Relaxed surfaces of BaLaNd3Au4 (Pmmn)

Miller indices refer to the conventional cell with roughly a = 4.0 Å, b = 4.7 Å, c = 29.4 Å. A slab's termination, or an adsorbate's site, needn't be the most stable one. Unless it was free, the lattice is the bulk crystal's, which may come from another functional.

A (001) slab (8 Au, 2 Ba, 2 La and 6 Nd atoms), relaxed in r2SCAN:
18
Lattice="3.9712 0 0 0 4.7141 0 0 0 41.6401" pbc="T T F"
Ba 0.993 1.179 7.968
La 2.978 3.536 10.854
Au 0.993 1.179 11.359
Au 0.993 3.536 13.384
Nd 2.978 1.179 13.949
Nd 0.993 3.536 16.499
Au 2.978 1.179 17.049
Au 2.978 3.536 18.987
Nd 0.993 1.179 19.554
Nd 2.978 3.536 22.086
Au 0.993 1.179 22.653
Au 0.993 3.536 24.591
Nd 2.978 1.179 25.141
Nd 0.993 3.536 27.691
Au 2.978 1.179 28.256
Au 2.978 3.536 30.281
La 0.993 1.179 30.786
Ba 2.978 3.536 33.673
